Relaxed structures: C2/c BiVO4(010) on I4/mmm Ba2ZrS4(001)

1 cell of BiVO4(010) on 1 of Ba2ZrS4(001), with [101] along [010]; the film is strained by −3.0% and −3.1% in the plane and +3.6% along its normal. The learned potential PET-MAD placed the film on the substrate, for up to three pairs of terminations. DFT then relaxed up to 6 Å on each side of the interface, with the rest of the substrate held and the rest of the film rigid, and the same atoms of each slab alone.

The interface (6 Ba, 8 Bi, 32 O, 12 S, 8 V and 3 Zr atoms), relaxed in r2SCAN+rVV10:
69
Lattice="4.9585 0 0 0 4.9585 0 0 0 60.48" pbc="T T F"
S 4.952 4.953 7.42
Ba 2.486 2.478 7.854
S 0.006 2.477 9.993
Zr 0.003 4.956 9.958
S 2.48 4.956 9.993
Ba 2.479 2.479 12.229
S 0 0 12.572
S 2.479 2.479 15.295
Ba 0 0 15.638
S 2.479 0 17.875
S 0 2.479 17.875
Zr 2.479 2.479 17.875
Ba 0 0 20.111
S 2.479 2.479 20.454
S 0 0 23.177
Ba 2.479 2.479 23.52
Zr 0.002 0.004 25.739
S 0.003 2.481 25.734
S 2.48 0.003 25.756
Ba 2.487 2.495 28.008
S 4.948 4.943 28.32
O 3.691 1.867 30.395
O 1.428 3.204 30.437
Bi 0.237 0.252 31.178
V 2.673 2.693 31.455
O 3.504 4.125 32.053
O 1.946 1.519 32.465
O 4.458 1.538 33.201
O 0.989 4.009 33.274
Bi 2.785 0.244 34.241
V 0.336 2.689 34.178
O 1.569 1.981 35.154
O 4.089 3.325 35.177
O 4.028 0.833 36.295
O 1.6 4.502 36.297
V 0.333 0.187 37.248
Bi 2.811 2.669 37.239
O 0.983 1.462 38.19
O 4.636 3.873 38.192
O 3.461 1.462 39.28
O 2.158 3.876 39.276
V 2.812 0.188 40.223
Bi 0.334 2.666 40.232
O 1.548 0.834 41.176
O 4.08 4.503 41.174
O 4.079 2.023 42.29
O 1.548 3.312 42.289
Bi 0.332 0.19 43.232
V 2.812 2.667 43.241
O 2.157 1.394 44.185
O 3.463 3.941 44.183
O 4.637 1.397 45.27
O 0.982 3.941 45.273
Bi 2.813 0.187 46.225
V 0.333 2.667 46.217
O 1.601 2.024 47.167
O 4.028 3.313 47.17
O 4.062 0.841 48.312
O 1.563 4.493 48.314
V 0.333 0.191 49.28
Bi 2.811 2.672 49.258
O 1.047 1.474 50.195
O 4.562 3.879 50.206
O 3.586 1.486 51.212
O 2.023 3.876 51.187
V 2.806 0.191 52.126
Bi 0.328 2.678 52.108
O 1.65 0.91 53.082
O 3.954 4.407 53.08

The strained slab of C2/c BiVO4(010) alone (8 Bi, 32 O and 8 V atoms), relaxed in r2SCAN+rVV10:
48
Lattice="4.9585 0 0 0 4.9585 0 0 0 35.84" pbc="T T F"
O 3.761 1.83 6.575
O 1.457 3.301 6.598
Bi 0.271 0.306 7.541
V 2.698 2.709 7.524
O 3.507 4.095 8.287
O 1.942 1.55 8.616
O 4.482 1.49 9.4
O 0.967 4.065 9.481
Bi 2.78 0.251 10.388
V 0.333 2.703 10.351
O 1.559 2.017 11.325
O 4.073 3.315 11.338
O 4.017 0.843 12.482
O 1.589 4.512 12.484
V 0.322 0.197 13.435
Bi 2.8 2.679 13.426
O 0.973 1.471 14.377
O 4.625 3.883 14.379
O 3.45 1.472 15.467
O 2.147 3.886 15.463
V 2.801 0.197 16.41
Bi 0.323 2.676 16.419
O 1.537 0.844 17.363
O 4.069 4.513 17.361
O 4.068 2.033 18.477
O 1.537 3.322 18.476
Bi 0.321 0.2 19.419
V 2.801 2.676 19.428
O 2.146 1.404 20.372
O 3.452 3.951 20.37
O 4.626 1.407 21.457
O 0.971 3.951 21.46
Bi 2.802 0.197 22.412
V 0.322 2.677 22.404
O 1.59 2.034 23.354
O 4.017 3.323 23.357
O 4.051 0.851 24.499
O 1.552 4.503 24.501
Bi 2.8 2.682 25.445
V 0.322 0.201 25.467
O 1.036 1.484 26.382
O 4.551 3.888 26.393
O 3.575 1.496 27.399
O 2.012 3.886 27.374
V 2.795 0.201 28.314
Bi 0.317 2.688 28.296
O 1.639 0.92 29.269
O 3.943 4.417 29.267

The interface (6 Ba, 8 Bi, 32 O, 12 S, 8 V and 3 Zr atoms), relaxed in r2SCAN+rVV10:
69
Lattice="4.9585 0 0 0 4.9585 0 0 0 60.48" pbc="T T F"
S 4.952 4.953 7.416
Ba 2.486 2.478 7.85
S 0.006 2.477 9.989
Zr 0.003 4.956 9.954
S 2.48 4.956 9.988
Ba 2.479 2.479 12.225
S 0 0 12.568
S 2.479 2.479 15.291
Ba 0 0 15.634
S 2.479 0 17.871
S 0 2.479 17.871
Zr 2.479 2.479 17.871
Ba 0 0 20.107
S 2.479 2.479 20.45
S 0 0 23.173
Ba 2.479 2.479 23.516
S 2.478 0.004 25.729
Zr 4.955 0.004 25.736
S 4.955 2.482 25.751
Ba 2.463 2.492 28.007
S 0.02 4.951 28.318
O 1.749 1.442 30.436
O 3.091 3.703 30.389
Bi 4.705 0.257 31.176
V 2.262 2.69 31.451
O 0.828 3.522 32.042
O 3.435 1.974 32.469
O 3.412 4.492 33.208
O 0.943 1.021 33.273
V 2.261 0.372 34.18
Bi 4.708 2.82 34.242
O 2.969 1.61 35.154
O 1.621 4.129 35.183
O 0.458 1.643 36.284
O 4.113 4.058 36.281
V 4.767 0.369 37.228
Bi 2.288 2.848 37.236
O 3.503 1.015 38.181
O 1.076 4.685 38.178
O 1.075 2.205 39.294
O 3.503 3.494 39.293
Bi 2.287 0.372 40.237
V 4.766 2.848 40.245
O 4.112 1.576 41.189
O 0.459 4.123 41.187
O 1.633 1.579 42.274
O 2.937 4.123 42.278
Bi 4.768 0.368 43.229
V 2.288 2.849 43.221
O 3.555 2.205 44.172
O 1.024 3.495 44.174
O 1.024 1.015 45.286
O 3.555 4.684 45.288
V 2.287 0.369 46.239
Bi 4.766 2.851 46.23
O 2.938 1.643 47.181
O 1.633 4.055 47.183
O 0.461 1.6 48.312
O 4.105 4.099 48.309
V 4.769 0.368 49.278
Bi 2.295 2.849 49.262
O 3.506 1.098 50.21
O 1.099 4.62 50.193
O 1.111 2.079 51.23
O 3.505 3.638 51.178
Bi 2.3 0.374 52.111
V 4.767 2.861 52.134
O 4.012 1.721 53.089
O 0.519 4.026 53.086

The strained slab of C2/c BiVO4(010) alone (8 Bi, 32 O and 8 V atoms), relaxed in r2SCAN+rVV10:
48
Lattice="4.9585 0 0 0 4.9585 0 0 0 35.84" pbc="T T F"
O 1.426 1.884 6.57
O 2.896 4.19 6.588
Bi 4.874 0.416 7.535
V 2.312 2.947 7.515
O 3.705 2.141 8.27
O 1.163 3.704 8.615
O 1.101 1.163 9.391
O 3.671 4.683 9.481
V 2.307 0.353 10.349
Bi 4.814 2.866 10.383
O 2.915 1.574 11.337
O 1.613 4.087 11.324
O 0.449 1.638 12.466
O 4.104 4.052 12.463
V 4.758 0.363 13.409
Bi 2.279 2.842 13.418
O 3.494 1.01 14.363
O 1.067 4.679 14.36
O 1.067 2.199 15.476
O 3.494 3.488 15.475
Bi 2.278 0.366 16.419
V 4.758 2.842 16.427
O 4.103 1.57 17.371
O 0.45 4.117 17.369
O 1.625 1.573 18.456
O 2.928 4.117 18.459
Bi 4.759 0.363 19.411
V 2.279 2.843 19.403
O 3.547 2.2 20.353
O 1.015 3.489 20.356
O 1.015 1.009 21.468
O 3.546 4.678 21.47
V 2.278 0.363 22.421
Bi 4.757 2.845 22.412
O 2.929 1.637 23.362
O 1.624 4.049 23.364
O 0.452 1.594 24.493
O 4.096 4.094 24.491
Bi 2.286 2.843 25.444
V 4.761 0.362 25.459
O 3.498 1.092 26.392
O 1.09 4.614 26.375
O 1.102 2.073 27.412
O 3.497 3.632 27.36
Bi 2.291 0.368 28.293
V 4.758 2.855 28.316
O 4.003 1.715 29.271
O 0.51 4.02 29.267
